Relaxed surfaces of CaCu2Al (Pna21)

Miller indices refer to the conventional cell with roughly a = 7.1 Å, b = 5.8 Å, c = 6.7 Å. A slab's termination, or an adsorbate's site, needn't be the most stable one. Unless it was free, the lattice is the bulk crystal's, which may come from another functional.

A (110) slab (12 Al, 12 Ca and 24 Cu atoms), relaxed in PBEsol:
48
Lattice="6.6452 0 0 0 9.1848 0 0 0 27.4219" pbc="T T F"
Ca 4.73 0.228 7.55
Ca 1.57 4.808 7.578
Al 1.861 7.942 8.001
Cu 4.036 3.053 8.129
Cu 6.373 2.549 8.505
Cu 6.264 7.07 8.561
Al 2.065 1.949 8.937
Cu 3.799 6.707 9.04
Al 5.408 4.82 9.062
Cu 0.404 0.23 9.242
Cu 3.013 8.97 9.93
Cu 2.977 4.32 9.997
Cu 0.598 3.706 10.496
Al 5.305 8.283 10.53
Ca 4.67 2.157 10.844
Ca 1.345 6.633 10.796
Ca 1.349 1.005 11.984
Ca 4.668 5.665 12.069
Al 2.038 4.041 12.428
Cu 3.855 8.665 12.426
Cu 6.296 7.98 12.916
Cu 6.319 3.354 12.978
Al 5.373 1.054 13.718
Cu 3.865 2.962 13.711
Cu 0.542 5.654 13.711
Al 2.05 7.562 13.704
Cu 2.996 5.262 14.444
Cu 2.973 0.636 14.506
Al 5.36 4.576 14.994
Cu 0.533 9.136 14.996
Ca 1.345 2.951 15.353
Ca 4.671 7.611 15.438
Ca 4.667 1.984 16.626
Ca 1.348 6.459 16.578
Al 1.983 0.333 16.892
Cu 3.921 4.91 16.926
Cu 6.3 4.296 17.425
Cu 6.336 8.831 17.492
Cu 3.726 8.387 18.18
Cu 0.476 1.909 18.382
Al 2.085 3.796 18.36
Al 5.387 6.668 18.485
Cu 2.942 1.546 18.861
Cu 3.05 6.067 18.916
Cu 0.714 5.564 19.293
Al 5.183 0.674 19.421
Ca 4.892 3.808 19.844
Ca 1.407 8.388 19.872

A (310) slab (20 Al, 20 Ca and 40 Cu atoms), relaxed in PBEsol:
80
Lattice="6.6452 0 0 0 19.0439 0 0 0 24.6657" pbc="T T F"
Ca 1.527 13.122 7.543
Al 5.379 6.613 7.604
Ca 4.59 3.494 7.797
Cu 0.522 16.087 7.797
Al 1.88 9.84 7.894
Cu 4.042 0.268 7.993
Ca 1.372 1.802 8.139
Cu 2.95 5.889 8.13
Cu 3.065 15.536 8.096
Cu 6.344 18.472 8.057
Cu 6.285 8.801 8.154
Ca 4.712 11.243 8.182
Al 5.383 14.493 8.189
Al 2.083 17.846 8.299
Cu 0.444 5.031 8.357
Cu 3.818 8.291 8.426
Al 5.48 1.107 9.749
Cu 0.431 10.568 9.762
Cu 3.821 13.756 9.838
Al 2.083 4.286 9.93
Ca 1.366 7.418 9.901
Ca 4.691 17.025 9.91
Cu 6.303 12.977 10.004
Cu 6.332 3.454 10.135
Cu 2.983 0.3 10.216
Cu 2.981 9.86 10.189
Al 5.313 8.959 10.424
Ca 1.4 15.38 10.392
Cu 0.59 18.499 10.406
Ca 4.656 5.926 10.545
Al 2.031 12.216 10.504
Cu 3.876 2.731 10.614
Al 5.338 14.571 11.745
Cu 0.579 5.104 11.865
Ca 1.38 1.927 11.963
Ca 4.645 11.478 12.072
Al 2.082 17.869 12.182
Cu 2.997 4.408 12.331
Cu 3.839 8.384 12.263
Cu 2.972 13.811 12.284
Cu 6.319 16.965 12.335
Cu 6.295 7.561 12.382
Cu 0.517 12.989 12.402
Al 5.405 3.503 12.484
Ca 1.323 9.895 12.594
Ca 4.702 0.402 12.703
Cu 3.901 16.268 12.801
Al 2.015 6.802 12.921
Ca 1.333 15.447 14.121
Cu 0.553 18.642 14.051
Al 5.354 9.157 14.161
Al 1.99 12.413 14.242
Cu 3.913 2.873 14.26
Ca 4.723 5.993 14.273
Cu 6.306 2.029 14.449
Cu 6.304 11.513 14.477
Cu 3.01 17.919 14.531
Cu 2.981 8.396 14.662
Al 5.406 17.086 14.736
Ca 1.368 4.348 14.756
Cu 0.499 7.617 14.827
Ca 4.689 13.955 14.765
Al 2.157 1.222 14.916
Cu 3.753 10.805 14.904
Cu 0.496 13.082 16.24
Cu 3.767 16.342 16.309
Al 5.406 3.527 16.367
Ca 4.694 0.526 16.526
Al 2.06 6.88 16.476
Ca 1.389 10.13 16.484
Cu 2.962 12.572 16.512
Cu 6.273 15.484 16.536
Cu 3.021 2.9 16.609
Cu 6.387 5.837 16.569
Cu 0.719 2.06 16.673
Al 5.202 11.533 16.771
Cu 3.845 5.286 16.869
Ca 1.267 17.879 16.869
Ca 4.85 8.251 17.123
Al 2.056 14.76 17.062

A (210) slab (16 Al, 16 Ca and 32 Cu atoms), relaxed in PBEsol:
64
Lattice="6.6452 0 0 0 13.7378 0 0 0 26.7383" pbc="T T F"
Cu 4.033 1.08 7.756
Ca 1.557 2.978 7.8
Cu 6.366 0.535 7.941
Cu 0.483 11.824 8.058
Ca 1.53 8.909 8.231
Al 2.023 13.638 8.347
Cu 3.052 11.354 8.439
Al 5.345 10.3 8.664
Al 1.857 5.81 9.121
Al 5.389 2.465 9.213
Ca 4.714 7.113 9.153
Cu 6.301 4.708 9.483
Cu 3.773 4.228 9.828
Cu 2.987 1.691 9.931
Ca 4.725 13.084 9.973
Cu 0.542 0.964 10.255
Cu 3.823 9.87 10.461
Cu 6.293 9.134 10.718
Ca 1.397 11.534 10.741
Cu 0.399 6.713 10.878
Al 2.016 8.443 11.325
Cu 2.973 6.079 11.371
Ca 1.381 3.61 11.454
Al 5.283 5.2 11.706
Al 2.074 0.54 12.059
Al 5.344 10.971 12.206
Ca 4.698 2.214 12.311
Cu 6.332 13.425 12.378
Cu 2.968 10.295 12.866
Cu 3.888 12.808 12.93
Ca 4.655 7.955 12.969
Cu 0.512 9.503 13.106
Cu 3.835 4.931 13.632
Cu 0.565 1.626 13.809
Ca 1.333 6.478 13.769
Cu 6.291 4.139 13.872
Cu 3.01 1.009 14.36
Ca 1.376 12.219 14.427
Al 2.021 3.463 14.532
Al 5.396 0.156 14.679
Al 1.961 9.233 15.032
Ca 4.703 10.824 15.284
Al 5.338 5.991 15.413
Cu 6.296 8.355 15.367
Cu 3.722 7.72 15.86
Ca 4.719 2.9 15.997
Cu 2.97 5.3 16.021
Cu 0.5 4.564 16.277
Cu 3.865 13.47 16.483
Ca 1.402 1.35 16.766
Cu 6.309 12.742 16.808
Cu 0.45 10.206 16.911
Cu 2.979 9.726 17.256
Al 2.066 11.969 17.525
Ca 1.392 7.321 17.585
Al 5.18 8.623 17.617
Al 2.022 4.134 18.074
Cu 6.374 3.08 18.299
Al 5.346 0.796 18.391
Ca 4.852 5.525 18.507
Cu 3.806 2.609 18.68
Cu 3.043 0.161 18.797
Ca 4.879 11.456 18.939
Cu 0.71 13.354 18.983

A (101) slab (12 Al, 12 Ca and 24 Cu atoms), relaxed in PBEsol with the first 16 atoms held:
48
Lattice="5.8982 0 0 0 9.6814 0 0 0 28.7367" pbc="T T F"
Cu 5.869 3.191 12.343
Al 3.797 1.613 12.543
Ca 0.836 0.43 12.677
Ca 3.785 5.136 12.804
Cu 3.82 8.755 12.865
Cu 0.029 7.203 13.125
Cu 2.078 2.842 13.877
Al 0.848 4.934 13.978
Cu 2.978 0.631 14.759
Al 5.05 8.735 14.959
Ca 2.114 7.551 15.093
Ca 5.063 2.576 15.22
Cu 5.027 6.195 15.282
Cu 2.92 4.643 15.541
Cu 0.871 0.282 16.293
Al 2.101 2.373 16.394
Ca 0.987 5.362 7.631
Al 3.886 6.784 7.706
Cu 0.054 8.16 7.747
Ca 3.765 0.531 7.802
Cu 4.007 4.367 8.05
Cu 5.748 2.642 8.406
Cu 2.137 7.982 9.046
Al 0.862 0.431 9.085
Cu 2.953 5.772 9.899
Ca 2.159 2.993 10.223
Al 5.1 4.259 10.157
Ca 5.105 7.727 10.392
Cu 5.001 1.591 10.456
Cu 2.933 0.101 10.658
Cu 0.926 5.405 11.495
Al 2.131 7.507 11.555
Cu 5.852 7.753 17.173
Al 3.836 6.176 17.397
Ca 3.745 0.021 17.627
Ca 0.825 4.952 17.552
Cu 3.815 3.583 17.702
Cu 0.082 2.094 17.995
Cu 2.027 7.373 18.59
Al 0.818 9.519 18.774
Cu 3.167 5.188 19.542
Al 4.986 3.541 19.868
Cu 4.835 0.999 19.99
Ca 2.082 2.361 20.253
Ca 5.12 7.363 20.293
Cu 2.83 9.184 20.26
Cu 0.926 5.014 20.463
Al 2.213 6.961 21.045
